Relaxed structures: amorphous SiO2/HfO2 with an oxide layer of 75% Na and 25% Ba

Each slab has the added oxide between SiO2 below and HfO2 above. Learned potentials melted, quenched and relaxed it. DFT then relaxed only its middle, for up to 12 steps.

A slab (Ba2Hf24Na6O101Si24), relaxed in r2SCAN:
157
Lattice="10.5 0 0 0 10.5 0 0 0 29" pbc="T T F"
O 0.125 0.099 5.457
O 0.422 7.996 5.514
O 2.744 9.601 5.664
O 8.546 9.056 5.761
O 8.246 1.367 5.881
Si 1.164 9.407 5.923
O 8.871 6.288 6.024
O 7.656 3.997 6.066
Si 9.131 0.048 6.163
Si 9.46 7.758 6.244
O 4.395 0.877 6.614
O 6.388 6.367 6.601
O 4.925 8.612 6.679
Si 7.702 5.45 6.8
Si 3.871 9.848 6.849
Si 7.792 2.586 6.871
O 3.899 6.18 7.321
O 3.931 3.467 7.425
Si 5.206 7.167 7.362
O 6.352 2.299 7.525
O 1.158 9.436 7.534
Si 4.771 2.083 7.657
O 9.299 10.493 7.793
O 9.624 7.905 7.88
O 8.867 2.793 8.082
Si 3.706 4.853 8.257
Si 10.282 9.322 8.341
O 7.91 5.144 8.406
O 3.472 9.816 8.436
O 5.641 7.363 8.927
O 2.251 5.004 8.956
O 4.45 1.598 9.17
Si 8.786 3.986 9.193
O 4.784 4.985 9.476
O 10.305 4.199 9.581
Si 3.563 0.357 9.672
O 10.406 9.471 9.979
O 2.135 1.026 10.062
Si 1.248 4.65 10.14
Si 5.155 6.435 10.15
O 7.84 3.497 10.421
Na 8.114 10.425 10.389
O 0.94 6.036 10.843
O 3.861 7.085 10.899
O 4.351 10.211 10.893
O 1.995 3.545 11.1
O 6.348 6.236 11.211
O 6.003 1.721 11.423
Si 1.734 1.928 11.362
O 0.111 1.932 11.454
Si 0.247 9.349 11.65
Si 7.096 2.854 11.716
Si 5.51 0.205 11.972
O 10.236 7.858 12.047
O 6.753 9.753 11.985
O 1.751 9.611 12.138
Si 0.563 6.484 12.35
O 9.659 10.347 12.402
Si 3.571 7.172 12.506
O 8.258 2.143 12.603
O 6.459 4.042 12.643
O 2.477 1.432 12.696
Si 6.14 5.67 12.728
Si 9.753 1.478 12.767
O 2.078 6.702 12.959
O 4.537 5.936 13.088
O 10.449 5.313 13.22
O 3.805 8.573 13.219
O 4.609 0.373 13.328
Na 8.068 8.512 13.292
Si 2.988 10.232 13.305
O 7.03 6.321 13.836
O 10.293 1.976 14.162
Ba 2.188 4.112 14.236
Ba 8.648 4.312 14.621
O 10.232 8.223 14.734
O 2.481 10.149 14.821
Na 1.889 7.892 15.036
Na 5.1 7.026 15.344
Na 0.314 0.161 15.442
O 2.986 5.976 15.677
Na 5.316 10.394 15.654
Si 9.152 7.961 15.833
O 7.934 9.087 15.754
O 8.666 6.41 16.058
O 1.47 4.045 17.293
O 4.409 8.281 17.276
O 6.731 0.814 17.389
O 6.745 4.152 17.388
O 9.672 8.311 17.388
O 1.507 0.727 17.455
O 4.025 0.8 17.456
O 9.249 0.833 17.519
O 3.971 4.032 17.49
O 9.226 4.063 17.477
O 1.792 7.76 17.517
Hf 2.674 5.777 17.573
O 7.058 7.68 17.778
Hf 2.794 9.533 17.809
Hf 7.941 9.604 17.802
Hf 2.672 2.415 17.918
Hf 7.904 5.819 17.875
Hf 7.927 2.45 17.956
Hf 0.107 0.697 19.03
Hf 5.347 0.754 19.017
Hf 0.106 4.193 18.966
Hf 5.309 4.223 18.987
Hf 0.275 7.773 19.011
Hf 5.41 7.771 18.977
O 1.183 5.905 19.084
O 3.952 6.067 19.247
O 1.227 2.48 19.321
O 6.47 2.494 19.335
O 6.421 5.883 19.292
O 1.298 9.508 19.29
O 6.467 9.577 19.256
O 9.224 6.032 19.376
O 3.932 2.454 19.502
O 9.197 2.485 19.516
O 3.94 9.539 19.479
O 9.221 9.54 19.489
O 5.094 0.754 21.126
O 10.346 0.755 21.138
O 5.094 4.261 21.131
O 10.345 4.258 21.139
O 5.093 7.754 21.128
O 10.346 7.752 21.138
O 2.567 0.754 21.324
O 7.819 0.755 21.328
O 2.564 4.258 21.319
O 7.819 4.256 21.328
O 2.564 7.751 21.325
O 7.818 7.755 21.331
Hf 3.683 2.507 21.606
Hf 8.936 2.505 21.619
Hf 3.684 6.005 21.611
Hf 8.936 6.007 21.622
Hf 3.682 9.503 21.608
Hf 8.934 9.505 21.62
Hf 1.101 0.753 22.719
Hf 6.344 0.754 22.713
Hf 1.102 4.254 22.72
Hf 6.348 4.255 22.716
Hf 1.099 7.752 22.723
Hf 6.343 7.755 22.717
O 2.249 2.507 23.136
O 5.051 2.506 23.08
O 7.492 2.505 23.14
O 10.306 2.505 23.093
O 2.248 6 23.142
O 5.05 6.014 23.09
O 7.492 6.003 23.144
O 10.303 6.011 23.099
O 2.249 9.502 23.141
O 5.051 9.506 23.081
O 7.493 9.505 23.144
O 10.307 9.507 23.092

A slab (Ba2Hf24Na6O101Si24), relaxed in r2SCAN:
157
Lattice="10.5 0 0 0 10.5 0 0 0 28" pbc="T T F"
O 7.008 1.477 5.067
O 7.602 4.289 5.1
O 7.91 9.407 5.152
O 3.692 1.853 5.267
O 8.846 6.849 5.325
O 3.615 4.779 5.367
O 2.352 7.379 5.443
O 5.194 10.15 5.471
O 0.074 8.82 5.675
Si 6.789 10.482 5.711
Si 7.038 2.917 5.837
O 2.514 9.981 5.769
Si 9.007 8.393 5.878
Si 3.836 0.393 6.021
Si 3.943 3.288 6.021
Si 7.943 5.652 5.972
Si 2.973 6.073 6.19
Si 1.629 8.667 6.163
O 6.534 6.389 6.284
O 5.534 3.272 6.377
O 1.665 5.462 6.941
O 8.116 2.613 7.003
O 4.109 6.675 7.196
O 2.869 3.189 7.251
O 8.678 5.124 7.336
O 6.96 10.434 7.332
O 8.649 8.45 7.476
O 3.984 0.674 7.626
O 0.127 3.354 7.555
Si 5.672 6.67 7.616
Si 1.584 4.051 7.719
O 1.655 8.47 7.789
Si 9.042 3.619 7.85
O 6.181 8.06 8.311
Si 7.398 9.168 8.252
O 5.913 5.393 8.584
Si 4.012 0.199 9.183
O 1.819 4.371 9.326
Si 1.438 9.176 9.252
O 8.944 3.638 9.441
O 2.427 10.407 9.5
O 0.01 9.83 9.739
O 7.796 9.395 9.761
O 4.852 9.553 9.82
O 6.414 3.223 9.899
O 4.408 1.571 9.987
Si 6.085 4.796 10.063
O 1.513 7.854 10.178
Na 9.415 7.454 10.252
O 9.625 1.565 10.813
Si 5.743 2.031 10.759
O 7.205 5.719 10.759
Si 9.407 3.142 10.905
Si 1.72 4.379 10.945
Na 5.252 7.572 10.882
O 4.794 4.965 11.036
Si 10.191 0.105 11.168
O 6.771 0.861 11.151
Si 7.383 9.851 11.297
O 0.33 3.71 11.372
O 1.698 5.819 11.673
Si 1.95 7.434 11.686
O 2.815 3.534 11.769
O 8.932 9.861 11.868
O 8.394 3.742 12.01
O 9.3 6.289 12.15
O 3.419 7.778 12.109
O 0.933 0.089 12.213
O 5.211 2.623 12.17
Si 8.015 5.392 12.175
O 6.53 8.883 12.186
Si 4.301 3.974 12.294
Ba 4.196 10.252 12.59
O 0.888 8.093 12.774
O 7.136 5.542 13.491
Na 8.927 8.158 13.457
Na 10.21 4.542 13.594
Si 1.086 9.574 13.568
O 4.384 4.54 13.764
O 2.496 9.602 14.26
O 10.366 9.828 14.55
Ba 2.443 6.505 14.657
O 6.467 2.817 14.818
O 7.847 10.03 14.82
Na 6.318 8.307 14.883
O 5.038 10.341 15.039
Hf 6.184 4.778 15.139
O 0.046 5.767 15.32
Hf 6.678 0.967 15.425
O 5.116 6.519 15.504
Hf 9.411 9.808 16.317
O 7.854 5.27 16.436
O 2.72 1.104 16.694
O 8.188 8.146 16.672
O 0.198 8.206 16.697
Hf 3.93 10.031 16.722
O 8.298 1.084 16.771
Na 3.943 2.935 16.813
O 2.918 5.107 16.819
Hf 9.594 6.475 16.808
O 2.936 8.164 16.756
O 5.547 4.36 17.103
O 5.599 0.988 17.307
Hf 4.314 6.582 17.355
O 5.372 8.652 17.446
O 0.592 3.062 17.861
O 0.277 10.346 17.899
Hf 1.569 1.363 18.294
Hf 1.716 4.617 18.334
Hf 7.046 4.843 18.289
O 0.471 6.262 18.268
Hf 1.537 8.266 18.266
Hf 7.204 1.236 18.42
Hf 7.025 8.112 18.384
O 5.801 6.448 18.669
O 7.903 3.053 18.828
O 8.307 6.478 18.787
O 2.856 9.936 18.753
O 2.941 2.99 18.905
O 2.902 6.67 18.897
O 7.944 9.92 18.851
O 6.949 1.241 20.493
O 1.699 1.258 20.494
O 6.949 4.742 20.488
O 1.7 4.752 20.487
O 6.949 8.245 20.491
O 1.699 8.261 20.49
O 4.228 1.249 20.686
O 9.478 1.252 20.689
O 4.228 4.749 20.683
O 9.478 4.749 20.689
O 4.228 8.252 20.685
O 9.476 8.254 20.69
Hf 3.113 3 20.972
Hf 8.364 2.999 20.974
Hf 3.116 6.501 20.968
Hf 8.366 6.498 20.974
Hf 3.112 10.002 20.975
Hf 8.362 10.001 20.977
Hf 5.698 1.244 22.077
Hf 0.449 1.254 22.08
Hf 5.701 4.744 22.073
Hf 0.454 4.752 22.075
Hf 5.699 8.245 22.076
Hf 0.451 8.255 22.077
O 1.747 3.007 22.449
O 6.993 2.993 22.445
O 1.749 6.504 22.441
O 6.998 6.489 22.446
O 4.552 2.998 22.5
O 9.803 3.004 22.505
O 4.556 6.498 22.497
O 9.809 6.504 22.5
O 1.744 10.006 22.45
O 4.551 9.997 22.503
O 6.993 9.99 22.451
O 9.801 10.006 22.506

A slab (Ba2Hf24Na6O101Si24), relaxed in r2SCAN:
157
Lattice="10.5 0 0 0 10.5 0 0 0 29" pbc="T T F"
O 0.666 5.363 5.421
O 9.705 2.914 5.503
O 2.442 7.147 5.79
O 10.183 0.298 5.93
O 4.953 0.424 5.861
O 7.594 1.298 5.941
O 0.193 8.203 6.027
O 2.316 9.972 6.027
Si 10.303 4.247 6.236
Si 0.956 6.766 6.244
Si 9.18 1.547 6.279
O 4.221 5.457 6.269
O 5.508 2.968 6.396
Si 6.073 1.426 6.543
O 6.653 5.391 6.534
O 4.506 8.368 6.489
Si 0.749 9.684 6.493
Si 3.874 9.891 6.564
O 9.153 5.271 6.695
Si 3.725 6.947 6.726
Si 5.353 4.503 6.914
Si 7.882 5.614 7.54
O 0.578 3.699 7.558
O 0.909 6.389 7.843
O 9.308 1.839 7.878
O 6.154 0.969 8.109
O 0.769 9.697 8.126
O 3.804 10.355 8.128
O 7.91 7.113 8.19
O 3.369 6.848 8.323
O 5.13 4.514 8.535
Si 10.492 2.656 8.653
O 7.689 4.542 8.761
O 1.204 1.643 9.031
Si 2.011 6.292 9.029
Si 4.909 0.551 9.078
Si 1.144 0.079 9.422
Si 6.324 4.541 9.632
O 4.293 1.886 9.781
O 9.835 3.443 9.879
O 2.058 4.946 9.899
Si 7.601 7.063 9.852
O 1.666 7.453 10.123
O 2.477 10.007 10.152
O 6.433 5.997 10.309
O 6.813 8.385 10.307
O 5.379 10.264 10.395
O 0.018 10.366 10.568
O 6.222 3.362 10.703
O 8.948 6.859 10.741
Si 2.476 8.575 10.919
O 4.027 8.138 11.144
Si 5.504 8.843 11.137
Si 4.787 2.631 11.166
Si 2.246 4.363 11.445
Si 10.101 3.333 11.464
O 3.776 3.851 11.494
O 1.213 3.092 11.585
Na 7.169 0.924 11.72
O 9.296 2.005 11.95
Si 0.14 9.734 12.054
O 1.558 8.906 12.246
O 9.247 8.944 12.225
Si 9.045 7.325 12.331
O 5.149 1.768 12.425
O 9.596 4.498 12.425
O 1.92 5.306 12.684
O 5.874 8.994 12.71
O 7.593 6.975 12.954
O 0.17 0.301 13.265
O 10.222 6.938 13.356
Si 9.533 1.464 13.476
Si 6.474 7.843 13.8
Na 4.389 0.411 13.891
O 8.006 1.055 13.856
Hf 0.155 5.145 14.11
Na 3.411 6.087 14.122
O 5.424 6.826 14.377
O 10.179 2.587 14.465
Ba 7.133 3.978 14.642
O 7.284 8.714 14.897
O 9.185 5.205 15.345
Na 0.605 8.961 15.255
O 1.641 5.48 15.54
Hf 7.638 0.094 15.635
O 9.588 10.424 15.736
O 5.554 0.453 15.775
Na 7.976 6.965 16.21
O 1.576 0.721 16.39
Hf 10.245 1.701 16.384
O 8.177 1.912 16.587
O 6.578 4.996 16.921
O 0.552 3.451 17.404
Hf 1.881 5.069 17.444
O 3.63 3.886 17.626
O 0.395 8.8 17.618
O 7.037 9.632 17.645
Hf 5.148 10.361 17.57
Na 8.92 4.891 17.749
O 3.448 9.339 17.72
O 3.384 6.443 18.071
Hf 1.553 10.352 18.121
Hf 5.175 5.231 18.158
O 10.275 1.084 18.424
O 0.616 6.088 18.54
O 8.559 7.071 18.486
O 5.063 1.492 18.558
O 5.648 6.945 19.12
Ba 7.643 1.636 19.176
Hf 10.398 7.779 19.176
Hf 7.238 8.286 19.245
O 2.184 1.393 19.33
Hf 3.693 2.729 19.318
Hf 3.762 8.009 19.282
Hf 0.401 2.787 19.352
O 9.173 3.689 19.727
O 5.326 4.015 19.747
O 5.343 9.358 19.694
O 2.019 3.997 19.762
O 1.918 8.886 19.775
O 8.924 9.256 19.847
O 0.216 2.715 21.437
O 3.719 2.713 21.432
O 7.217 2.717 21.432
O 0.224 7.966 21.419
O 3.719 7.964 21.43
O 7.218 7.967 21.423
O 0.224 5.241 21.621
O 3.721 5.24 21.622
O 7.222 5.244 21.62
O 0.222 10.496 21.616
O 3.723 10.492 21.629
O 7.22 10.494 21.623
Hf 1.972 4.125 21.916
Hf 5.471 4.127 21.911
Hf 8.97 4.129 21.917
Hf 1.971 9.378 21.908
Hf 5.472 9.379 21.913
Hf 8.971 9.381 21.902
Hf 0.22 1.46 23.017
Hf 3.722 1.464 23.018
Hf 7.221 1.465 23.016
Hf 0.224 6.718 23.005
Hf 3.723 6.712 23.013
Hf 7.223 6.716 23.008
O 1.967 0.315 23.436
O 5.474 0.315 23.444
O 8.973 0.317 23.433
O 1.971 2.757 23.392
O 5.469 2.758 23.387
O 8.964 2.761 23.394
O 1.974 5.567 23.438
O 5.472 5.565 23.436
O 8.973 5.572 23.435
O 1.966 8.01 23.383
O 5.475 8.007 23.385
O 8.973 8.012 23.373

A slab (Ba2Hf24Na6O101Si24), relaxed in r2SCAN:
157
Lattice="10.5 0 0 0 10.5 0 0 0 29" pbc="T T F"
O 9.567 7.525 5.331
O 6.724 8.22 5.309
O 1.742 6.793 5.787
O 4.538 7.1 5.83
Si 8.147 7.855 6.099
Si 5.357 8.448 6.248
Si 0.199 6.823 6.309
O 7.968 3.675 6.479
O 10.166 5.298 6.559
Si 3.17 6.574 6.559
O 4.016 9.436 6.59
O 6.979 1.038 6.771
O 5.403 3.307 6.759
O 3.407 5.007 6.81
O 7.877 6.436 6.943
O 8.493 9.266 6.881
Si 6.842 2.643 7.107
Si 8.683 5.002 7.165
O 6.141 8.973 7.605
Si 7.304 10.127 7.592
Si 4.506 4.257 7.726
O 0.11 7.643 7.711
O 3.148 7.397 7.963
Si 3.329 9.028 8.038
O 1.824 9.548 8.288
O 5.345 5.358 8.639
O 6.963 2.756 8.717
O 3.683 3.305 8.737
O 8.854 4.557 8.738
Si 0.592 8.653 8.875
O 7.638 0.006 9.119
O 9.391 1.949 9.364
Si 8.341 3.2 9.445
O 4.172 9.455 9.354
O 10.077 9.801 9.358
Si 9.04 0.424 9.809
Si 5.191 5.838 10.187
O 5.424 7.416 10.185
O 0.866 7.784 10.2
Si 3.2 3.651 10.28
O 1.593 3.853 10.518
O 3.789 5.136 10.609
Si 4.593 8.704 10.74
O 7.993 3.404 10.977
O 6.246 5.307 11.277
O 3.265 7.989 11.341
O 8.811 0.314 11.412
O 3.662 2.574 11.445
Si 1.743 7.617 11.583
Na 9.115 8.231 11.768
O 5.306 9.557 11.845
Si 1.188 4.548 11.954
O 1.592 6.08 12.01
O 10.084 4.516 12.141
Si 8.691 3.778 12.386
Ba 6.11 1.22 12.706
O 1.139 8.501 12.744
O 0.463 0.765 12.844
Si 6.479 5.716 12.844
Si 9.373 0.847 12.879
O 7.333 7.107 12.912
O 8.867 2.367 13.098
Si 3.275 2.725 13.099
O 2.02 3.773 13.109
O 7.585 4.531 13.26
O 2.757 1.297 13.788
O 4.596 3.035 13.889
O 5.31 5.794 13.884
O 9.377 8.067 13.931
O 8.618 0.082 14.012
Na 4.816 8.08 14.03
Si 1.228 0.963 14.287
Si 7.948 7.529 14.425
Hf 0.749 8.078 14.69
O 0.59 2.216 15.046
O 6.971 8.685 15.033
O 0.546 6.211 15.233
O 1.027 10.153 15.235
O 6.381 1.236 15.31
O 2.81 7.962 15.314
O 8.092 6.285 15.439
Ba 6.342 4.069 15.704
Na 2.64 5.498 15.803
Hf 7.642 10.427 15.81
Na 4.131 1.119 16.124
O 9.96 8.36 16.527
Hf 9.746 6.267 16.81
Si 3.273 8.243 16.852
O 9.314 0.914 17.044
Hf 0.268 2.679 16.958
O 4.372 9.445 16.988
O 1.78 3.899 17.191
O 9.315 4.126 17.223
Hf 0.378 9.923 17.41
O 1.63 1.045 17.496
O 3.852 6.849 17.467
O 1.966 8.768 17.702
O 7.194 10.145 17.748
O 5.102 4.385 17.991
O 0.822 6.225 18.097
O 5.056 1.45 18.258
O 8.318 6.282 18.293
Hf 5.162 9.945 18.808
Hf 8.303 0.814 19.028
O 7.485 2.648 19.014
Hf 1.513 4.644 19.039
O 0.38 2.672 19.079
Hf 8.46 4.542 19.147
Hf 4.921 6.202 19.096
O 5.63 8.025 19.175
Hf 5.25 3 19.366
O 10.171 10.295 19.378
Hf 1.988 1.431 19.462
O 3.164 2.944 19.623
Na 1.698 7.796 19.701
Na 7.883 7.969 19.695
O 3.296 10.356 19.837
O 6.556 4.982 19.928
O 3.19 5.539 19.868
O 10.197 4.948 19.982
O 6.798 10.444 20.011
O 1.482 1.266 21.536
O 4.994 1.267 21.534
O 8.487 1.273 21.534
O 1.491 6.516 21.529
O 4.986 6.518 21.531
O 8.486 6.521 21.528
O 1.488 3.986 21.725
O 4.987 3.988 21.721
O 8.487 3.993 21.729
O 1.485 9.238 21.726
O 4.987 9.24 21.73
O 8.486 9.243 21.725
Hf 3.237 5.104 22.012
Hf 6.736 5.107 22.011
Hf 10.238 5.105 22.011
Hf 3.236 10.353 22.017
Hf 6.737 10.359 22.018
Hf 10.236 10.358 22.017
Hf 1.486 2.519 23.119
Hf 4.988 2.521 23.116
Hf 8.487 2.52 23.12
Hf 1.485 7.766 23.114
Hf 4.986 7.768 23.117
Hf 8.485 7.771 23.113
O 3.239 1.224 23.486
O 6.741 1.226 23.494
O 10.234 1.225 23.494
O 3.237 3.666 23.542
O 6.734 3.669 23.54
O 10.238 3.668 23.543
O 3.237 6.472 23.487
O 6.735 6.475 23.486
O 10.239 6.474 23.483
O 3.233 8.914 23.545
O 6.737 8.917 23.543
O 10.235 8.916 23.542

A slab (Ba2Hf24Na6O101Si24), relaxed in r2SCAN:
157
Lattice="10.5 0 0 0 10.5 0 0 0 29" pbc="T T F"
O 8.241 4.316 5.461
O 5.349 4.508 5.593
O 0.232 5.026 5.58
O 10.277 2.437 5.982
O 2.716 5.594 5.994
O 0.695 7.567 6.051
Si 9.689 3.949 6.167
O 0.072 10.287 6.229
Si 6.854 4.629 6.276
O 8.18 1.117 6.423
Si 1.188 6.043 6.398
O 2.595 9.152 6.41
Si 3.985 4.705 6.519
O 5.634 1.477 6.643
Si 0.996 9.025 6.717
Si 9.772 1.103 6.781
O 3.477 3.138 6.758
O 6.851 6.189 6.785
O 5.046 8.304 7.222
Si 7.044 1.832 7.338
O 6.988 3.467 7.427
Si 4.295 1.884 7.455
Si 3.743 9.258 7.559
Si 5.669 6.847 7.725
O 3.729 0.395 7.772
O 9.613 4.097 7.794
O 4.532 5.652 7.77
O 0.929 5.877 8.009
O 0.747 9.041 8.328
O 9.845 1.242 8.432
O 7.288 1.22 8.834
O 4.702 2.615 8.839
Si 10.188 5.199 8.832
O 3.22 8.6 8.952
O 8.946 6.193 9.117
O 6.398 7.083 9.15
Si 8.715 1.594 9.583
Si 1.677 8.989 9.658
Na 4.493 4.421 9.893
Na 5.485 0.844 10.053
O 8.423 3.105 10.096
Si 7.697 6.441 10.062
O 0.222 4.691 10.236
O 1.91 10.334 10.543
O 0.884 7.892 10.622
O 6.964 5.174 10.73
Na 5.239 8.405 10.758
O 9.015 0.768 10.928
O 1.166 2.375 10.905
O 7.061 9.513 10.981
O 5.929 2.921 11.158
Si 1.307 3.983 11.232
O 2.71 4.688 11.164
O 8.557 7.167 11.242
Si 7.407 3.659 11.273
O 3.594 1.714 11.431
Si 2.065 1.172 11.5
Si 10.057 7.693 11.667
Si 8.317 10.031 11.755
Na 2.458 6.74 12.017
Si 4.867 2.332 12.244
O 9.668 9.169 12.151
O 4.088 8.058 12.505
O 5.508 0.907 12.686
O 7.999 3.548 12.709
O 0.642 4.118 12.748
O 0.15 6.712 12.806
O 1.628 0.948 13.059
O 7.927 0.066 13.286
O 4.68 3.37 13.425
Si 0.601 5.418 13.745
Na 4.752 5.569 13.692
Si 6.408 0.274 13.854
Si 4.172 8.641 13.98
Ba 9.492 2.239 14.15
O 5.693 9.365 14.22
O 2.08 5.759 14.295
O 2.977 9.671 14.364
Si 2.303 0.632 14.573
O 10.015 5.016 14.877
O 3.474 1.636 14.976
O 4.224 7.411 15.041
O 6.577 1.345 15.052
Hf 5.115 2.683 15.352
O 1.105 0.894 15.643
O 6 4.456 15.576
Hf 2.673 6.44 16.183
Ba 6.609 7.835 16.244
O 1.482 7.944 16.168
Hf 10.013 4.908 16.88
O 1.479 4.984 16.939
O 5.45 9.754 17.189
O 4.697 3.005 17.311
O 8.02 5.37 17.284
O 4.446 6.043 17.256
O 9.718 2.883 17.372
O 9.981 9.95 17.544
Hf 6.097 4.688 17.597
Hf 0.863 1.084 17.711
O 9.938 6.81 17.684
Hf 0.94 8.372 17.992
O 1.94 10.097 18.268
O 2.39 7.042 18.548
O 2.029 2.506 18.56
O 7.549 8.585 18.798
O 6.881 3.39 18.852
O 6.406 6.286 18.886
O 7.527 0.825 19.034
Hf 5.862 10.017 18.966
Hf 3.856 2.722 19.108
Hf 8.448 6.585 19.111
Hf 8.658 2.788 19.172
Na 1.487 4.891 19.24
Hf 4.242 6.622 19.187
Hf 8.962 9.956 19.239
O 9.602 4.705 19.545
O 10.09 1.231 19.617
O 4.41 4.622 19.64
O 4.769 1.103 19.7
O 10.019 8.188 19.733
O 4.876 8.383 19.751
O 8.697 2.944 21.356
O 3.448 2.951 21.355
O 3.447 6.446 21.355
O 8.696 6.448 21.355
O 3.446 9.945 21.354
O 8.696 9.947 21.356
O 0.727 2.946 21.552
O 5.976 2.946 21.553
O 0.725 6.442 21.552
O 5.975 6.448 21.551
O 0.723 9.944 21.552
O 5.976 9.947 21.552
Hf 4.864 1.196 21.836
Hf 10.112 1.196 21.838
Hf 4.862 4.697 21.838
Hf 10.112 4.693 21.839
Hf 4.862 8.197 21.837
Hf 10.111 8.193 21.838
Hf 2.2 2.945 22.942
Hf 7.449 2.946 22.942
Hf 2.199 6.443 22.942
Hf 7.448 6.446 22.941
Hf 2.198 9.944 22.939
Hf 7.45 9.946 22.943
O 3.496 1.197 23.307
O 8.746 1.199 23.313
O 3.495 4.699 23.314
O 8.743 4.697 23.31
O 3.496 8.195 23.312
O 8.747 8.196 23.314
O 1.054 1.196 23.365
O 6.304 1.195 23.367
O 1.052 4.694 23.368
O 6.302 4.697 23.366
O 1.055 8.194 23.362
O 6.305 8.198 23.365

A slab (Ba2Hf24Na6O101Si24), relaxed in r2SCAN:
157
Lattice="10.5 0 0 0 10.5 0 0 0 29" pbc="T T F"
O 6.974 1.133 5.482
O 1.548 0.157 5.706
O 4.211 0.313 5.662
O 9.504 0.503 5.672
O 8.792 3.213 5.671
Si 8.408 1.641 6.07
O 10.424 8.464 6.199
Si 5.689 0.572 6.332
O 9.564 5.928 6.32
Si 2.854 0.858 6.378
Si 0.152 10.073 6.365
O 3.076 2.492 6.453
Si 8.686 4.574 6.617
O 7.142 5.053 6.598
O 6.045 9.573 6.827
Si 9.586 7.378 7.097
O 4.683 4.481 7.215
O 8.088 7.968 7.196
O 5.433 1.809 7.369
Si 4.251 2.934 7.515
O 8.391 1.663 7.705
Si 5.97 5.375 7.662
O 5.741 6.997 7.741
Si 6.633 8.383 7.739
O 2.651 0.529 7.988
O 0.504 2.255 8.043
O 0.215 10.229 8.001
O 9.149 4.119 8.111
Si 9.465 2.589 8.507
Si 1.196 0.878 8.622
O 10.138 7.206 8.63
O 3.826 2.789 9.054
O 6.43 4.784 9.098
O 6.766 9.087 9.181
O 7.963 6.971 10.016
O 9.394 2.159 10.083
Si 9.606 6.908 10.113
O 1.2 1.021 10.231
O 2.116 4.439 10.219
Na 7.379 0.732 10.354
Si 3.391 3.433 10.517
O 10.156 5.459 10.54
Si 6.897 8.111 10.519
Si 6.16 4.401 10.643
O 4.585 4.489 10.906
O 6.761 2.944 11.092
O 5.454 7.751 11.109
Si 0.142 1.912 11.174
O 10.061 8.062 11.183
Si 0.964 4.831 11.29
Na 3.128 0.199 11.407
O 3.207 2.359 11.64
O 7.719 8.999 11.585
O 6.786 5.441 11.706
O 0.477 3.348 11.816
O 10.357 0.946 12.407
O 1.375 5.848 12.444
Si 8.969 8.289 12.395
O 7.855 1.203 12.613
Si 7.16 2.683 12.727
Si 4.842 7.986 12.677
O 4.09 9.368 12.789
O 8.725 6.74 12.888
O 8.332 3.888 13.041
Si 7.757 5.431 13.006
O 3.826 6.743 13.041
Na 4.809 4.736 13.328
Si 9.142 0.606 13.486
O 9.289 9.426 13.492
O 6.198 7.939 13.622
O 5.938 2.831 13.694
Si 2.43 6.057 13.756
Na 3.431 2.37 14.079
O 2.768 4.551 14.178
O 6.827 5.564 14.31
O 9.177 1.206 14.923
O 1.791 7.016 14.853
Si 6.61 7.098 15.007
Ba 0.373 3.485 15.091
Ba 3.064 9.219 15.273
O 1.83 1.415 15.617
O 8.055 7.384 15.642
Na 6.471 3.832 15.721
O 5.23 7.049 15.8
Na 9.544 9.155 15.775
O 10.422 5.35 17.291
O 3.578 0.106 17.413
O 10.301 0.109 17.422
O 6.854 5.372 17.375
O 6.898 0.157 17.488
O 6.875 2.634 17.501
O 10.351 2.635 17.456
O 3.315 5.422 17.49
O 3.255 7.93 17.512
O 10.377 7.887 17.472
Hf 1.701 1.345 17.599
O 3.529 2.623 17.55
Hf 8.569 6.664 17.735
Hf 1.595 6.569 17.819
Hf 5.071 6.614 17.829
O 6.831 7.841 17.798
Hf 8.653 1.303 17.862
Hf 5.178 1.328 17.989
Hf 3.355 4.01 19.012
Hf 6.896 4.043 19.007
Hf 10.385 4.006 18.981
Hf 3.383 9.257 19.045
Hf 10.406 9.25 19.014
Hf 6.899 9.294 19.094
O 1.663 10.37 19.102
O 5.139 5.106 19.24
O 8.646 5.157 19.162
O 1.572 5.166 19.278
O 8.655 10.414 19.323
O 1.63 2.636 19.383
O 5.146 10.402 19.395
O 5.181 2.614 19.529
O 8.645 2.609 19.452
O 1.594 7.841 19.473
O 5.008 7.86 19.495
O 8.7 7.867 19.456
O 3.373 3.768 21.157
O 6.885 3.765 21.16
O 10.381 3.767 21.16
O 3.377 9.015 21.152
O 6.885 9.015 21.154
O 10.38 9.016 21.153
O 6.881 1.238 21.349
O 6.877 6.486 21.348
O 3.375 1.238 21.352
O 10.378 1.239 21.354
O 3.379 6.487 21.352
O 10.377 6.486 21.352
Hf 1.627 2.354 21.643
Hf 5.128 2.352 21.636
Hf 8.63 2.356 21.641
Hf 1.627 7.601 21.634
Hf 5.129 7.602 21.637
Hf 8.628 7.603 21.635
Hf 3.377 5.016 22.744
Hf 6.878 5.018 22.743
Hf 10.377 5.016 22.745
Hf 3.377 10.263 22.738
Hf 6.88 10.267 22.739
Hf 10.378 10.264 22.74
O 1.63 3.72 23.119
O 5.125 3.721 23.107
O 8.633 3.721 23.118
O 1.63 8.967 23.109
O 5.129 8.97 23.107
O 8.631 8.97 23.11
O 1.627 0.909 23.169
O 5.129 0.911 23.161
O 8.627 0.913 23.168
O 1.626 6.163 23.166
O 5.129 6.163 23.169
O 8.624 6.165 23.166
